Relaxed structures from a DFT study of one triplet O2 molecule in amorphous SiO2

They can include metastable forms, forms that only their symmetry keeps from distorting, and reference structures, such as a clean host or a free molecule. Many lattices were held, and may come from another functional. Learned potentials proposed many of the starting structures, and made any amorphous part.

A cell of the film with one added O2 (74 O and 36 Si atoms, net moment 2 μB), relaxed in r2SCAN+rVV10:
110
Lattice="11.881 -0.0598 -0.2969 -0.0683 11.3876 -0.4657 -0.3172 -0.477 11.2424" pbc="T T T"
O 4.032 1.253 -0.151
O 8.477 9.518 -0.225
O 5.242 3.532 -0.11
Si 10.963 4.697 -0.081
Si 7.265 6.024 -0.079
Si 0.948 2.709 0.187
O 2.071 3.861 0.584
O 8.221 7.116 0.603
O 8.573 0.664 0.893
O 9.839 4.148 0.955
Si 8.817 8.545 1.014
O 11.503 10.765 1.021
O 6.76 5.119 1.152
O 0.164 5.503 1.173
Si 5.909 3.758 1.339
O 10.406 8.388 1.3
O 2.194 0.152 1.435
O 0.384 2.051 1.569
Si 1.685 5.114 1.57
O 2.557 6.48 1.575
O 1.145 8.7 1.654
O 6.724 2.418 1.76
Si 11.622 9.323 1.774
Si 0.781 0.595 2.128
Si 7.873 1.342 2.169
O 8.228 9.154 2.382
Si 9.743 3.685 2.523
O 4.861 4.13 2.515
Si 2.166 7.78 2.496
O 9.092 2.219 2.789
O 3.469 8.609 2.954
O 7.242 0.161 3.12
O 1.698 4.604 3.088
O 8.759 4.797 3.157
O 4.178 1.385 3.27
O 11.144 3.658 3.329
Si 7.245 10.032 3.304
O 5.896 9.129 3.403
O 11.667 9.662 3.386
O 4.222 0.218 3.634
O 0.881 0.695 3.725
O 4.763 6.533 3.699
Si 5.002 4.939 3.918
O 1.382 7.385 3.856
Si 4.708 8.155 3.904
Si 0.65 4.218 4.254
Si 0.384 11.036 4.426
O 6.496 4.887 4.519
Si 8.089 4.836 4.613
O 7.798 10.16 4.811
O 4.011 4.155 4.928
O 1.493 3.132 5.09
O 0.373 5.482 5.236
O 1.75 10.881 5.309
O 8.437 3.489 5.409
O 8.769 6.073 5.399
Si 1.167 6.882 5.367
O 4.512 8.361 5.514
O 11.217 0.201 5.601
Si 2.958 3.28 5.785
O 3.402 1.734 6.093
O 2.612 6.643 6.071
Si 7.876 10.962 6.2
O 0.308 7.926 6.259
O 8.397 1.083 6.352
Si 8.91 2.572 6.62
O 10.538 2.557 6.621
Si 3.752 7.587 6.73
Si 2.387 0.659 6.774
Si 11.42 1.231 6.86
Si 9.285 6.157 6.924
O 6.425 11.026 6.925
O 2.775 4.082 7.161
O 9.84 7.64 7.187
O 8.95 10.254 7.176
O 1.124 1.536 7.323
O 10.532 5.158 7.311
Si 11.419 7.991 7.385
O 2.927 8.64 7.641
O 4.798 6.8 7.69
O 8.029 5.785 7.863
O 11.418 9.501 7.938
O 3.086 -0.087 8.004
O 8.228 3.127 7.992
O 10.862 0.62 8.238
Si 10.206 10.567 8.152
O 5.852 4.465 8.347
Si 3.269 9.981 8.436
Si 7.474 4.433 8.567
Si 11.513 5.384 8.605
Si 2.517 4.121 8.737
O 0.156 6.987 8.756
O 4.84 10.04 8.797
Si 5.992 -0.192 8.92
Si 4.961 5.73 8.911
O 0.943 4.479 9.002
O 5.377 1.299 9.166
O 3.062 2.708 9.335
O 3.465 5.287 9.355
O 9.735 10.625 9.69
O 2.356 10.046 9.775
O 7.23 -0.455 9.89
O 10.502 5.226 9.892
Si 4.265 1.976 10.14
O 7.755 4.55 10.157
O 5.769 6.245 10.245
O 11.256 2.886 10.445
O 1.202 1.017 10.545
Si 8.316 10.542 10.456
Si 2.312 -0.018 11.153

A cell of the film with one added O2 (74 O and 36 Si atoms, net moment 2 μB), relaxed in r2SCAN+rVV10:
110
Lattice="11.881 -0.0598 -0.2969 -0.0683 11.3876 -0.4657 -0.3172 -0.477 11.2424" pbc="T T T"
O 8.477 9.499 -0.291
O 5.279 3.535 -0.165
Si 10.994 4.678 -0.121
Si 7.292 5.998 -0.118
Si 0.992 2.698 0.167
O 5.059 9.033 0.307
O 2.108 3.86 0.552
O 8.246 7.1 0.553
O 5.311 10.198 0.59
O 8.577 0.628 0.879
O 9.867 4.139 0.917
Si 8.822 8.54 0.958
O 11.563 10.765 0.975
O 6.793 5.099 1.123
O 0.193 5.501 1.122
O 10.414 8.407 1.246
Si 5.928 3.745 1.295
O 2.268 0.159 1.434
Si 1.71 5.112 1.535
O 0.443 2.048 1.558
O 2.586 6.476 1.551
O 1.162 8.683 1.625
O 6.724 2.395 1.721
Si 11.642 9.321 1.729
Si 0.839 0.588 2.109
Si 7.878 1.329 2.143
O 8.213 9.148 2.317
Si 9.76 3.68 2.485
O 4.872 4.12 2.466
Si 2.187 7.772 2.473
O 9.096 2.219 2.746
O 3.488 8.605 2.934
O 7.259 0.165 3.12
O 1.709 4.604 3.053
O 8.788 4.801 3.121
O 11.159 3.645 3.293
O 11.671 9.65 3.343
Si 7.264 10.025 3.276
O 5.908 9.134 3.405
O 0.909 0.677 3.708
O 4.788 6.523 3.671
O 1.406 7.379 3.834
Si 5.02 4.924 3.873
Si 4.724 8.145 3.886
Si 0.663 4.211 4.218
Si 0.398 11.012 4.397
O 6.516 4.856 4.468
Si 8.11 4.829 4.573
O 7.851 10.134 4.774
O 4.029 4.132 4.876
O 1.507 3.123 5.049
O 0.383 5.473 5.202
Si 1.179 6.871 5.342
O 1.763 10.84 5.28
O 8.474 3.487 5.371
O 8.767 6.074 5.367
O 4.517 8.344 5.493
O 11.235 0.179 5.574
Si 2.978 3.252 5.732
O 3.417 1.697 6.012
O 2.619 6.625 6.057
O 0.318 7.917 6.23
Si 7.916 10.951 6.157
O 8.433 1.071 6.298
O 10.569 2.542 6.589
Si 8.942 2.56 6.577
Si 2.41 0.631 6.724
Si 3.763 7.568 6.711
Si 11.449 1.214 6.828
Si 9.295 6.148 6.888
O 6.461 11.021 6.874
O 2.813 4.044 7.116
O 8.982 10.252 7.148
O 9.852 7.629 7.16
O 1.155 1.518 7.275
O 10.545 5.147 7.261
Si 11.431 7.977 7.359
O 2.946 8.622 7.629
O 4.82 6.779 7.657
O 8.047 5.766 7.834
O 8.252 3.106 7.949
O 11.436 9.482 7.925
O 3.108 -0.103 7.963
Si 10.233 10.56 8.131
O 10.903 0.607 8.213
O 5.873 4.437 8.303
Si 3.299 9.972 8.404
Si 7.495 4.408 8.529
Si 11.529 5.36 8.555
Si 2.537 4.098 8.688
O 0.171 6.964 8.72
O 4.875 10.033 8.741
Si 6.021 -0.191 8.866
O 0.96 4.454 8.94
Si 4.982 5.7 8.87
O 5.397 1.297 9.106
O 3.079 2.69 9.299
O 3.482 5.266 9.309
O 9.752 10.626 9.666
O 7.253 -0.437 9.848
O 10.52 5.19 9.841
O 2.409 10.043 9.759
Si 4.297 1.974 10.093
O 7.776 4.517 10.12
O 5.793 6.207 10.203
O 11.294 2.862 10.423
Si 8.325 10.534 10.419
O 1.245 0.998 10.534
Si 2.368 -0.022 11.142
O 3.764 0.78 11.059

A cell of the film with one added O2 (74 O and 36 Si atoms, net moment 2 μB), relaxed in r2SCAN+rVV10:
110
Lattice="11.881 -0.0598 -0.2969 -0.0683 11.3876 -0.4657 -0.3172 -0.477 11.2424" pbc="T T T"
O 8.421 9.549 -0.191
O 4.048 1.267 -0.093
O 5.216 3.566 -0.077
Si 7.25 6.016 -0.058
Si 2.651 0.464 -0.02
Si 10.944 4.678 -0.05
Si 0.951 2.707 0.237
O 2.063 3.874 0.62
O 8.21 7.123 0.595
O 8.583 0.68 0.949
O 9.819 4.132 0.99
Si 8.771 8.561 1.033
O 11.517 10.787 1.052
O 6.753 5.127 1.191
O 0.138 5.502 1.199
O 10.362 8.433 1.324
Si 5.893 3.769 1.372
O 2.226 0.167 1.512
O 0.405 2.063 1.632
Si 1.659 5.122 1.605
O 2.527 6.49 1.619
O 1.106 8.698 1.693
O 6.693 2.415 1.773
Si 11.592 9.343 1.805
Si 0.799 0.605 2.186
Si 7.842 1.349 2.209
O 8.152 9.131 2.405
Si 2.128 7.785 2.541
Si 9.719 3.688 2.564
O 4.854 4.132 2.56
O 9.038 2.24 2.852
O 3.431 8.614 2.997
O 7.204 0.162 3.147
O 1.668 4.614 3.124
O 8.759 4.824 3.195
Si 7.205 10.036 3.34
O 11.123 3.64 3.363
O 11.631 9.673 3.419
O 5.841 9.161 3.476
O 4.746 6.541 3.74
O 0.867 0.7 3.784
O 1.345 7.397 3.903
Si 4.995 4.949 3.959
Si 4.664 8.162 3.954
Si 0.622 4.22 4.287
Si 0.362 11.033 4.473
O 6.493 4.903 4.554
Si 8.088 4.875 4.65
O 7.787 10.167 4.836
O 4.005 4.159 4.966
O 1.478 3.15 5.129
O 0.318 5.485 5.259
O 1.731 10.861 5.349
O 8.764 6.123 5.426
Si 1.109 6.885 5.408
O 8.457 3.552 5.476
O 4.444 8.349 5.561
O 11.205 0.199 5.658
Si 2.949 3.275 5.813
O 3.388 1.718 6.084
O 2.542 6.637 6.131
Si 7.883 10.997 6.208
O 8.406 1.104 6.302
O 0.247 7.922 6.305
Si 8.91 2.579 6.649
O 10.537 2.558 6.677
Si 2.381 0.651 6.794
Si 3.695 7.569 6.78
Si 11.424 1.235 6.91
Si 9.275 6.144 6.957
O 7.007 8.231 7.088
O 2.782 4.058 7.203
O 8.969 10.309 7.188
O 1.129 1.543 7.344
O 10.533 5.157 7.325
O 9.808 7.625 7.284
O 6.514 -0.286 7.422
Si 11.39 7.983 7.449
O 4.731 6.744 7.717
O 2.915 8.636 7.712
O 8.024 5.703 7.868
O 3.072 -0.087 8.033
O 8.198 3.064 8.036
O 11.401 9.495 7.998
Si 10.206 10.582 8.196
O 10.895 0.627 8.301
O 7.099 8.305 8.306
O 5.827 4.432 8.382
Si 3.273 9.993 8.477
Si 7.45 4.38 8.599
Si 11.496 5.369 8.634
Si 2.493 4.098 8.774
O 0.145 6.973 8.805
O 4.85 10.075 8.806
Si 5.992 -0.139 8.946
Si 4.928 5.691 8.946
O 0.919 4.457 9.024
O 5.355 1.34 9.192
O 3.024 2.687 9.382
O 3.439 5.254 9.412
O 9.712 10.628 9.726
O 2.386 10.058 9.835
O 7.217 -0.375 9.939
O 10.477 5.192 9.912
Si 4.248 1.993 10.185
O 7.73 4.524 10.188
O 5.746 6.224 10.266
O 11.249 2.865 10.493
Si 8.294 10.572 10.496
O 1.211 1.005 10.613
